Relaxed surfaces of MnRh2O4 (Fd-3m)

Miller indices refer to the conventional cell with roughly a = 8.6 Å. A slab's termination, or an adsorbate's site, needn't be the most stable one. Unless it was free, the lattice is the bulk crystal's, which may come from another functional.

A (111) slab (12 Mn, 48 O and 24 Rh atoms), relaxed in r2SCAN+U:
84
Lattice="6.1054 0 0 0 10.5748 0 0 0 29.2951" pbc="T T F"
Rh 4.579 2.642 7.002
Mn 1.526 4.41 8.257
Mn 4.579 9.689 8.276
O 4.579 1.056 8.489
O 3.2 3.44 8.487
O 5.958 3.44 8.487
O 1.526 0.867 8.67
O 4.579 6.183 8.687
O 1.526 6.281 8.664
O 0.102 8.754 8.669
O 2.951 8.754 8.669
Rh 0.008 1.758 9.642
Rh 3.045 1.758 9.642
Rh 4.579 4.416 9.644
Rh 0.006 7.054 9.666
Rh 3.046 7.054 9.666
Rh 1.526 9.685 9.665
O 4.579 2.645 10.707
O 0.14 0.101 10.848
O 2.913 0.101 10.848
O 1.526 2.471 10.84
O 1.526 7.929 10.765
O 3.207 5.357 10.851
O 5.951 5.357 10.851
O 4.579 7.766 10.859
Mn 1.526 4.405 11.555
Mn 4.579 9.696 11.554
Rh 1.526 0.885 12.149
Rh 4.579 6.165 12.152
Mn 4.579 2.643 12.749
Mn 1.526 7.932 12.793
O 0.155 1.677 13.461
O 2.898 1.677 13.461
O 4.579 4.582 13.463
O 3.21 6.956 13.467
O 5.948 6.956 13.467
O 1.526 9.88 13.465
O 1.526 4.404 13.599
O 4.579 9.696 13.601
Rh 3.054 0.005 14.648
Rh 6.104 0.005 14.648
Rh 1.526 2.644 14.649
Rh 3.054 5.283 14.649
Rh 6.104 5.283 14.649
Rh 4.579 7.931 14.649
O 1.526 0.883 15.698
O 4.579 6.167 15.696
O 4.579 0.706 15.835
O 0.155 3.611 15.836
O 2.898 3.611 15.836
O 1.526 5.982 15.832
O 3.21 8.907 15.83
O 5.948 8.907 15.83
Mn 4.579 2.644 16.548
Mn 1.526 7.93 16.504
Rh 1.526 4.403 17.148
Rh 4.579 9.697 17.146
Mn 1.526 0.883 17.742
Mn 4.579 6.166 17.743
O 0.14 5.187 18.449
O 2.913 5.187 18.449
O 4.579 8.097 18.438
O 3.207 10.506 18.446
O 5.951 10.506 18.446
O 1.526 2.817 18.457
O 1.526 7.933 18.532
O 4.579 2.642 18.59
Rh 1.526 6.178 19.632
Rh 0.006 8.808 19.631
Rh 3.046 8.808 19.631
Rh 4.579 0.871 19.653
Rh 0.007 3.529 19.655
Rh 3.045 3.529 19.655
O 1.526 4.421 20.627
O 0.102 7.108 20.629
O 2.951 7.108 20.629
O 1.526 9.581 20.633
O 4.579 9.679 20.611
O 3.2 1.847 20.811
O 5.958 1.847 20.811
O 4.579 4.232 20.808
Mn 1.526 0.877 21.04
Mn 4.579 6.173 21.021
Rh 4.579 2.645 22.295

A (111) slab (6 Mn, 24 O and 12 Rh atoms, net moment 0.9 μB), relaxed in r2SCAN+U with the first 16 atoms held:
42
Lattice="6.1054 0 0 -3.0527 5.2874 0 0 0 28.6719" pbc="T T F"
Mn -1.526 4.406 11.532
Rh 4.579 0.881 12.155
Mn 1.526 2.644 12.778
O -0.155 1.673 13.465
O 3.208 1.673 13.465
O 1.526 4.586 13.465
O -1.526 4.406 13.592
Rh 0 0 14.648
Rh 3.053 0 14.648
Rh -1.526 2.644 14.648
O 4.579 0.881 15.703
O 1.526 0.702 15.83
O -0.155 3.615 15.83
O 3.208 3.615 15.83
Mn 1.526 2.644 16.517
Rh -1.526 4.406 17.14
Rh 1.526 2.644 7.016
Mn -1.526 4.406 8.246
O 1.526 1.046 8.504
O 0.142 3.443 8.504
O 2.91 3.443 8.504
O 4.579 0.881 8.664
Rh -0.006 1.759 9.651
Rh 3.058 1.759 9.651
Rh 1.526 4.413 9.651
O 1.526 2.644 10.728
O 3.203 0.087 10.846
O 5.955 0.087 10.846
O 4.579 2.47 10.846
Mn 4.579 0.881 17.752
O -1.526 2.814 18.441
O -2.905 5.202 18.441
O -0.147 5.202 18.441
O 1.526 2.644 18.543
Rh 1.526 0.89 19.634
Rh 0.007 3.521 19.634
Rh 3.045 3.521 19.634
O 0.098 1.819 20.636
O 2.955 1.819 20.636
O 1.526 4.293 20.636
O -1.526 4.406 20.589
Mn 4.579 0.881 21.048

A (100) slab (12 Mn, 48 O and 24 Rh atoms), relaxed in r2SCAN+U:
84
Lattice="8.6343 0 0 0 8.6343 0 0 0 27.2915" pbc="T T F"
O 2.063 2.196 8.226
O 0.106 4.153 8.242
O 6.265 6.628 8.242
O 4.308 8.585 8.226
Rh 8.591 2.183 8.312
Rh 2.075 4.3 8.313
Rh 4.295 6.479 8.312
Rh 6.412 8.597 8.313
Mn 2.129 0.018 8.44
O 8.515 0.105 8.402
O 6.487 2.041 8.402
Mn 4.242 2.13 8.439
O 4.153 4.375 8.402
O 2.217 6.403 8.402
Mn 7.503 5.391 9.217
O 6.518 0.137 10.29
O 8.487 2.01 10.289
O 2.249 4.406 10.29
O 4.122 6.375 10.289
Rh 6.447 2.177 10.44
Rh 4.288 4.335 10.441
Rh 2.082 6.446 10.441
Rh 8.558 8.605 10.441
O 4.431 2.319 10.535
O 1.94 8.462 10.536
O 6.334 4.223 10.55
O 0.036 6.558 10.55
Mn 1.046 3.212 11.491
Mn 5.324 7.569 11.49
O 6.319 2.277 12.503
O 4.388 4.207 12.503
O 1.982 6.574 12.503
O 0.052 8.505 12.503
Rh 4.27 2.158 12.584
Rh 6.43 4.318 12.592
Rh 8.575 6.463 12.592
Rh 2.101 8.623 12.584
O 4.152 0.107 12.698
O 2.219 2.04 12.698
O 8.482 4.411 12.678
O 6.522 6.371 12.678
Mn 7.502 1.074 13.663
Mn 3.185 5.391 13.663
O 2.219 0.107 14.628
O 4.152 2.04 14.628
O 6.522 4.411 14.648
O 8.482 6.371 14.648
Rh 2.101 2.158 14.742
Rh 8.575 4.318 14.734
Rh 6.43 6.463 14.734
Rh 4.269 8.624 14.742
O 0.052 2.277 14.823
O 1.982 4.207 14.823
O 4.388 6.575 14.823
O 6.319 8.505 14.823
Mn 5.324 3.213 15.835
Mn 1.046 7.569 15.835
O 1.939 2.32 16.791
O 0.036 4.223 16.775
O 6.334 6.559 16.775
O 4.431 8.462 16.791
Rh 8.558 2.177 16.885
Rh 2.082 4.336 16.885
Rh 4.288 6.446 16.885
Rh 6.447 8.605 16.885
O 8.487 0.137 17.036
O 6.518 2.01 17.036
O 4.121 4.407 17.036
O 2.249 6.375 17.036
Mn 7.503 5.391 18.108
Mn 4.241 0.018 18.887
O 6.488 0.106 18.924
O 8.516 2.042 18.923
Mn 2.129 2.13 18.886
O 2.217 4.378 18.923
O 4.153 6.406 18.924
Rh 6.412 2.184 19.012
Rh 4.295 4.302 19.013
Rh 2.075 6.481 19.013
Rh 8.591 8.598 19.014
O 4.308 2.196 19.099
O 6.265 4.154 19.083
O 0.105 6.629 19.085
O 2.063 8.586 19.099

A (311) slab (8 Mn, 32 O and 16 Rh atoms, net moment 0.2 μB), relaxed in r2SCAN+U with the first 24 atoms held:
56
Lattice="6.1054 0 0 -3.0527 10.1246 0 0 0 24.202" pbc="T T F"
O 1.526 6.076 10.039
Mn 4.579 4.142 10.198
Rh 1.526 2.301 10.524
Rh 0 7.363 10.524
Rh 3.053 7.363 10.524
Mn 4.579 0.46 10.849
O -1.526 8.65 11.009
O 1.526 8.556 11.208
O 0.155 3.635 11.274
O 2.897 3.635 11.274
Rh 1.526 5.062 11.825
O 1.526 1.568 12.443
O 0.155 6.49 12.377
O 2.897 6.49 12.377
O 4.579 1.474 12.642
Mn -1.526 9.664 12.802
Rh 0 2.761 13.127
Rh 3.053 2.761 13.127
Rh 1.526 7.824 13.127
Mn -1.526 5.983 13.452
O 1.526 4.048 13.612
O 4.579 3.954 13.811
O 0.155 9.157 13.877
O 2.897 9.157 13.877
O -0.065 5.746 7.33
O 3.118 5.746 7.33
O 4.579 0.643 7.445
O 1.526 0.632 7.479
Rh -1.526 6.723 7.844
Mn 1.526 8.858 7.863
Rh -0.025 1.833 7.991
Rh 3.078 1.833 7.991
Mn 1.526 5.108 8.181
O 4.579 2.996 8.581
O 1.526 3.086 8.614
O -0.193 8.197 8.65
O 3.246 8.197 8.65
Rh -1.526 9.654 9.183
O 0.175 0.973 9.761
O 2.878 0.973 9.761
O -1.526 6.154 10.004
Rh 4.579 0.431 14.477
O -0.151 1.887 14.99
O 3.204 1.887 14.99
O 1.526 7.098 15.048
O -1.526 7.279 15.033
Mn 1.526 5.081 15.482
Rh 4.579 3.303 15.706
Mn 1.526 1.106 15.78
Rh 0 8.304 15.84
Rh 3.053 8.304 15.84
O 1.526 9.508 16.285
O -0.214 4.636 16.366
O 3.267 4.636 16.366
Rh -1.526 6.145 16.516
O -1.526 9.447 16.505

A (211) slab (12 Mn, 48 O and 24 Rh atoms, net moment 1.4 μB), relaxed in r2SCAN+U with the first 36 atoms held:
84
Lattice="6.1054 0 0 0 14.9551 0 0 0 24.9148" pbc="T T F"
O 1.526 13.645 10.515
Mn 4.579 0.623 10.695
Rh 1.526 2.493 10.695
Mn 4.579 4.362 10.695
O 4.579 6.422 10.695
Rh 4.579 9.97 10.695
O 4.579 13.518 10.695
O 1.526 6.295 10.874
O 3.208 11.28 11.486
O 5.95 11.28 11.486
Rh 0 7.478 11.576
Rh 3.053 7.478 11.576
O 0.155 3.675 11.666
O 2.897 3.675 11.666
O 4.579 8.66 12.278
O 1.526 1.437 12.457
Rh 1.526 4.985 12.457
O 1.526 8.533 12.457
Mn 1.526 10.593 12.457
Rh 4.579 12.463 12.457
Mn 1.526 14.332 12.457
O 4.579 1.31 12.637
O 0.155 6.295 13.249
O 2.897 6.295 13.249
Rh 0 2.493 13.339
Rh 3.053 2.493 13.339
O 3.208 13.645 13.428
O 5.95 13.645 13.428
O 1.526 3.675 14.04
Rh 4.579 0 14.22
O 4.579 3.548 14.22
Mn 4.579 5.608 14.22
Rh 1.526 7.478 14.22
Mn 4.579 9.347 14.22
O 4.579 11.407 14.22
O 1.526 11.28 14.399
Rh 1.526 12.386 7.06
O 4.579 1.48 7.314
O 1.526 1.396 7.411
Mn 4.579 14.51 7.558
Rh 3.077 2.506 8.112
Rh 6.081 2.506 8.112
O 3.127 6.392 8.19
O 6.031 6.392 8.19
O 0.14 13.675 8.163
O 2.913 13.675 8.163
Rh 1.526 0.01 8.905
O 4.579 3.559 8.886
Mn 1.526 5.649 8.885
Rh 4.579 7.281 8.902
O 1.526 3.606 8.965
O 1.526 11.356 8.983
O 4.579 11.284 9.17
Mn 1.526 9.416 9.252
O 0.162 1.336 9.705
O 2.891 1.336 9.705
Rh 3.059 12.446 9.802
Rh 6.099 12.446 9.802
O 3.236 8.631 9.891
O 5.922 8.631 9.891
O 3.218 1.332 15.019
O 5.94 1.332 15.019
O 0.179 8.714 15.112
O 2.873 8.714 15.112
Rh 3.054 12.464 15.124
Rh 6.104 12.464 15.124
Mn 1.526 0.486 15.635
O 4.579 13.636 15.743
O 1.526 13.534 15.797
O 4.579 6.709 15.935
Rh 4.579 2.599 15.983
O 1.526 6.468 15.996
Rh 1.526 9.991 16
Mn 1.526 4.393 16.062
O 0.085 11.189 16.637
O 2.968 11.189 16.637
O 3.276 3.809 16.871
O 5.882 3.809 16.871
Rh 3.054 7.559 16.92
Rh 6.104 7.559 16.92
Rh 4.579 5.297 17.157
Mn 4.579 10.439 17.383
O 1.526 8.626 17.611
O 4.579 8.549 17.763

A (310) slab (16 Mn, 64 O and 32 Rh atoms), relaxed in r2SCAN+U:
112
Lattice="8.6343 0 0 0 13.652 0 0 0 25.4007" pbc="T T F"
O 6.547 2.961 7.18
O 6.699 9.685 7.224
O 8.523 11.358 7.839
Rh 6.497 11.543 7.921
Rh 6.375 4.619 7.979
O 4.516 4.833 8.04
Rh 8.516 9.395 8.022
O 8.419 4.83 8.066
Mn 5.69 8.299 8.149
O 4.472 11.664 8.074
Mn 7.251 1.53 8.162
Rh 0.009 6.715 8.65
O 2.312 0.092 8.706
O 6.573 6.602 8.717
O 2.023 6.85 8.702
O 6.378 13.487 8.657
Rh 4.282 13.595 8.656
Mn 3.219 5.438 9.216
Mn 1.107 12.215 9.182
O 4.159 1.833 9.337
Rh 2.192 1.968 9.316
Rh 2.166 8.748 9.319
O 0.095 2.09 9.402
O 4.216 8.912 9.378
O 0.23 8.473 9.614
O 6.575 4.182 9.93
Rh 4.323 10.89 9.933
O 6.38 11.068 9.853
O 2.038 3.952 10.023
Rh 8.625 4.072 9.96
O 2.288 10.707 10.038
O 4.452 12.863 10.49
Rh 6.492 12.955 10.635
Mn 5.321 2.684 10.665
O 8.472 5.961 10.683
Rh 6.449 6.08 10.687
O 4.393 6.174 10.786
Mn 7.501 9.575 10.766
O 8.531 13.022 10.764
O 2.03 1.523 11.246
Rh 8.632 1.35 11.317
Rh 4.302 8.156 11.328
O 6.591 1.209 11.394
O 6.348 8 11.366
O 2.288 8.294 11.448
O 0.111 3.318 11.894
O 4.202 10.126 11.883
Mn 3.255 0.006 11.995
Rh 2.155 3.417 12.012
Rh 2.165 10.234 12.025
Mn 1.056 6.801 12.052
O 4.201 3.485 12.173
O 0.114 10.323 12.175
O 6.584 12.438 12.622
Rh 4.309 5.449 12.716
O 6.353 5.574 12.682
O 2.036 12.174 12.719
Rh 8.627 12.298 12.685
O 2.267 5.309 12.778
O 8.518 0.611 13.228
O 4.432 7.425 13.226
Mn 5.373 10.946 13.349
Rh 6.472 0.679 13.388
Mn 7.572 4.09 13.406
Rh 6.482 7.514 13.376
O 4.428 0.777 13.506
O 8.519 7.622 13.518
O 2.274 2.886 14.007
O 6.605 9.454 13.952
O 2.031 9.748 14.035
Rh 4.315 2.746 14.084
Rh 8.619 9.591 14.073
O 6.347 2.572 14.155
O 4.213 4.725 14.637
Mn 3.184 8.173 14.634
O 0.076 11.573 14.614
Mn 1.004 1.411 14.735
Rh 2.132 11.668 14.714
O 4.155 11.787 14.717
Rh 2.175 4.792 14.765
O 0.135 4.885 14.91
Rh 4.308 0.023 15.441
O 6.355 0.143 15.378
O 6.605 7.041 15.363
O 2.063 6.68 15.547
Rh 0.006 6.858 15.468
O 2.258 13.566 15.471
O 4.547 9.275 15.787
O 4.412 2.006 15.999
O 8.533 8.836 16.023
Rh 6.509 2.127 16.084
O 8.477 2.263 16.064
Rh 6.483 8.999 16.081
Mn 5.424 5.533 16.219
Mn 7.536 12.309 16.185
O 6.629 4.004 16.695
Rh 8.599 4.153 16.745
O 2.061 4.261 16.743
O 6.34 10.898 16.699
O 2.256 11.146 16.684
Rh 4.327 11.032 16.751
Mn 2.934 2.566 17.239
O 0.154 6.084 17.327
Mn 1.373 9.449 17.251
O 4.102 12.918 17.335
Rh 4.199 8.353 17.379
O 0.199 12.915 17.36
Rh 2.057 13.129 17.422
Rh 2.18 6.205 17.48
O 4.206 6.389 17.561
O 2.23 1.135 18.221
O 2.382 8.062 18.176

A (331) slab (24 Mn, 96 O and 48 Rh atoms, net moment 4.5 μB), relaxed in r2SCAN+U:
168
Lattice="12.2108 0 0 3.0527 13.3064 0 0 0 26.2251" pbc="T T F"
O 6.503 1.368 7.726
O 6.247 7.656 7.829
O 12.429 7.522 7.853
O 3.055 7.611 7.863
O 9.103 7.63 7.884
Mn 10.804 8.58 7.921
Mn 4.636 8.733 7.889
O 9.083 1.176 8.023
Rh 4.838 2.483 8.011
O 0.48 1.05 8.077
O 3.349 1.203 8.077
Rh 3.21 5.661 8.228
Rh 6.173 5.713 8.207
Rh 12.504 5.541 8.283
Rh 9.148 5.672 8.311
Rh 4.264 12.566 8.273
Mn 7.891 2.544 8.537
Rh 10.694 13.269 8.58
Mn 1.683 2.332 8.707
O 3.292 3.669 8.705
O 6.257 3.748 8.749
O 9.327 3.74 8.72
O 12.404 3.633 8.802
O 10.689 10.279 8.847
O 4.593 10.485 8.762
O 7.637 10.117 8.893
O 13.763 10.084 8.895
Mn 10.812 0.64 9.085
Rh 7.658 8.14 9.135
Rh 13.825 8.096 9.137
Mn 4.428 0.317 9.391
O 10.833 5.775 9.44
O 1.7 6.06 9.506
O 7.67 6.095 9.497
O 4.702 5.779 9.613
O 5.97 12.491 9.789
O 9.173 12.538 9.777
O 12.136 12.508 9.769
O 3.122 12.512 9.867
Rh 10.822 3.816 10.088
Rh 6.12 10.546 10.15
Rh 9.162 10.545 10.132
Rh 12.222 10.532 10.122
Rh 4.705 3.843 10.211
Rh 3.054 10.537 10.17
O 2.976 8.525 10.622
O 6.255 8.533 10.604
O 9.062 8.537 10.607
O 12.401 8.516 10.597
O 1.618 1.681 10.843
O 10.772 1.91 10.762
Mn 10.733 7.358 10.846
O 7.682 1.726 10.852
O 4.65 1.891 10.853
Mn 4.625 7.38 10.962
Rh 4.597 12.968 11.205
Rh 10.704 12.994 11.158
Mn 1.608 5.21 11.402
Mn 7.725 5.218 11.387
O 7.637 10.711 11.521
O 13.752 10.697 11.523
O 4.587 10.946 11.511
O 10.694 10.981 11.465
O 9.412 4.097 11.596
O 12.143 4.087 11.642
O 3.299 4.081 11.654
O 6.044 4.097 11.716
Rh 9.232 2.113 12.101
Rh 12.287 2.098 12.128
Rh 7.658 8.755 12.101
Rh 13.785 8.75 12.109
Rh 3.113 2.092 12.167
Rh 6.184 2.108 12.171
O 2.95 0.113 12.645
O 6.307 0.121 12.633
O 9.051 0.115 12.577
O 0.194 0.125 12.664
O 10.743 6.575 12.723
O 1.61 6.781 12.716
O 7.657 6.783 12.705
O 4.622 6.554 12.808
Mn 7.674 12.245 12.881
Mn 13.786 12.249 12.86
Rh 4.638 4.541 13.149
Rh 10.757 4.556 13.074
O 10.762 2.541 13.426
Mn 4.629 10.159 13.403
Mn 10.725 10.179 13.353
O 1.572 2.297 13.532
O 7.732 2.331 13.505
O 4.641 2.523 13.493
O 2.948 8.977 13.624
O 6.299 8.971 13.628
O 9.047 8.994 13.582
O 12.412 9.001 13.618
Rh 9.208 7.005 14.045
Rh 7.71 0.37 14.117
Rh 3.099 6.99 14.119
Rh 6.152 6.984 14.11
Rh 12.275 7.005 14.06
Rh 1.578 0.33 14.161
O 12.11 5.015 14.548
O 3.24 4.997 14.569
O 5.995 4.993 14.612
O 9.387 5.018 14.551
O 10.748 11.718 14.715
Mn 1.571 3.872 14.845
Mn 7.697 3.884 14.84
O 7.683 11.471 14.774
O 13.822 11.456 14.759
O 4.659 11.671 14.776
Rh 13.802 9.44 15.066
Rh 7.686 9.45 15.061
Mn 10.774 1.752 15.298
Mn 4.617 1.711 15.351
O 10.739 7.23 15.359
O 7.696 7.389 15.356
O 13.769 7.399 15.38
O 4.635 7.17 15.484
O 0.181 0.562 15.646
O 6.344 0.646 15.625
O 9.109 0.628 15.599
O 2.956 0.561 15.665
Rh 10.752 5.306 16.043
Rh 4.592 5.242 16.115
Rh 3.123 11.862 16.133
Rh 12.287 11.929 16.088
Rh 9.223 11.955 16.094
Rh 6.185 11.87 16.162
O 9.147 9.995 16.396
O 3.058 9.892 16.456
O 12.366 9.976 16.455
O 6.35 9.889 16.558
O 1.508 3.013 16.744
O 10.738 3.376 16.657
O 7.75 3.118 16.781
O 4.585 3.27 16.759
Mn 10.751 8.809 16.766
Rh 1.547 0.975 17.137
Rh 7.742 1.056 17.103
Mn 4.718 8.532 17.142
O 10.765 12.386 17.327
O 3.07 5.346 17.421
Mn 7.509 6.572 17.388
O 13.796 12.121 17.397
O 4.639 12.304 17.396
O 7.721 12.254 17.358
O 6.038 5.342 17.477
O 12.227 5.431 17.55
O 9.31 5.545 17.543
Mn 1.689 6.6 17.664
Rh 7.924 9.067 17.734
Rh 13.814 9.201 17.667
Rh 6.207 3.448 17.948
Rh 2.959 3.452 17.971
Rh 9.278 3.531 18.033
Rh 12.238 3.453 18.029
O 2.965 7.909 18.195
Rh 10.809 6.747 18.282
O 6.5 7.919 18.264
Mn 10.72 0.452 18.403
Mn 4.639 0.573 18.393
O 2.95 1.499 18.43
O 6.325 1.507 18.4
O 12.343 1.502 18.418
O 9.151 1.58 18.4
O 12.569 7.817 18.433
O 9.561 8.272 18.511

A (311) slab (16 Mn, 64 O and 32 Rh atoms), relaxed in r2SCAN+U:
112
Lattice="10.5748 0 0 3.5249 11.6909 0 0 0 24.7534" pbc="T T F"
Rh 5.899 6.2 7.783
O 2.787 7.132 7.803
O 6.308 1.219 7.912
O 6.986 4.513 7.852
O 7.731 7.021 7.876
O 8.964 10.125 7.942
O 1.052 1.272 7.951
O 1.905 4.208 7.969
O 3.637 10.061 8.011
Mn 9.814 1.795 8.409
Rh 3.459 5.339 8.446
Mn 11.629 7.689 8.414
Rh 2.603 2.377 8.521
Rh 8.672 5.372 8.458
Rh 4.323 8.257 8.472
Rh 5.245 11.191 8.548
Rh 10.338 11.23 8.474
Mn 6.121 2.939 8.701
Mn 7.866 8.798 8.735
O 3.281 0.598 9.139
O 9.664 3.653 9.13
O 8.653 0.369 9.173
O 4.216 3.532 9.169
O 10.44 6.254 9.172
O 5.949 9.342 9.214
O 11.393 9.509 9.21
O 4.865 6.505 9.312
Rh 11.45 4.545 9.713
Rh 13.178 10.35 9.755
O 1.855 2.833 10.305
O 4.373 11.237 10.336
O 8.103 5.526 10.357
O 9.848 11.385 10.423
O 7.119 2.638 10.546
O 2.562 5.418 10.47
O 3.532 8.682 10.498
O 8.857 8.491 10.582
Mn 4.345 0.275 10.739
Mn 6.173 6.123 10.85
Rh 7.908 0.806 11.041
Rh 8.804 3.72 11.007
Rh 9.668 6.657 11.037
Rh 3.526 3.731 11.088
Rh 5.257 9.563 11.125
Rh 10.531 9.579 11.069
Mn 0.923 1.332 11.415
O 10.452 4.822 11.503
Mn 2.628 7.165 11.494
O 12.201 10.67 11.567
O 9.522 1.91 11.668
O 11.239 7.776 11.715
O 4.427 2.03 11.821
O 5.197 4.645 11.849
O 6.146 7.88 11.881
O 6.949 10.483 11.851
Rh 6.183 2.921 12.359
Rh 7.92 8.771 12.394
O 7.153 1.21 12.902
O 7.956 3.813 12.872
O 8.906 7.048 12.904
O 9.675 9.663 12.932
O 2.864 3.917 13.038
O 4.581 9.783 13.085
O 1.902 1.022 13.186
O 3.65 6.871 13.25
Mn 11.475 4.528 13.258
Mn 13.18 10.36 13.337
Rh 8.846 2.129 13.628
Rh 3.572 2.113 13.683
Rh 4.435 5.036 13.716
Rh 5.299 7.972 13.746
Rh 10.577 7.961 13.664
Rh 6.195 10.887 13.711
Mn 7.929 5.57 13.903
Mn 9.758 11.418 14.013
O 5.246 3.202 14.171
O 6.983 9.055 14.207
O 4.254 0.308 14.33
O 10.571 3.01 14.255
O 11.541 6.275 14.283
O 9.73 0.456 14.417
O 5.999 6.167 14.396
O 12.248 8.86 14.448
Rh 0.924 1.342 14.998
Rh 2.652 7.148 15.04
O 9.238 5.187 15.441
O 2.71 2.183 15.542
O 8.154 2.35 15.539
O 3.662 5.438 15.58
O 4.438 8.039 15.623
O 9.887 8.16 15.584
O 10.822 11.094 15.613
O 5.45 11.323 15.58
Mn 6.237 2.895 16.017
Mn 7.982 8.753 16.052
Rh 8.858 0.501 16.205
Rh 11.5 9.316 16.231
Rh 3.765 0.462 16.278
Rh 9.779 3.435 16.281
Mn 2.474 4.004 16.339
Rh 5.43 6.32 16.294
Rh 10.644 6.353 16.306
Mn 4.289 9.897 16.344
O 10.465 1.631 16.741
O 5.14 1.567 16.809
O 12.198 7.484 16.784
O 13.051 10.42 16.801
O 7.795 10.474 16.842
O 11.315 4.56 16.949
O 6.372 4.671 16.876
O 7.116 7.179 16.901
Rh 8.204 5.492 16.969
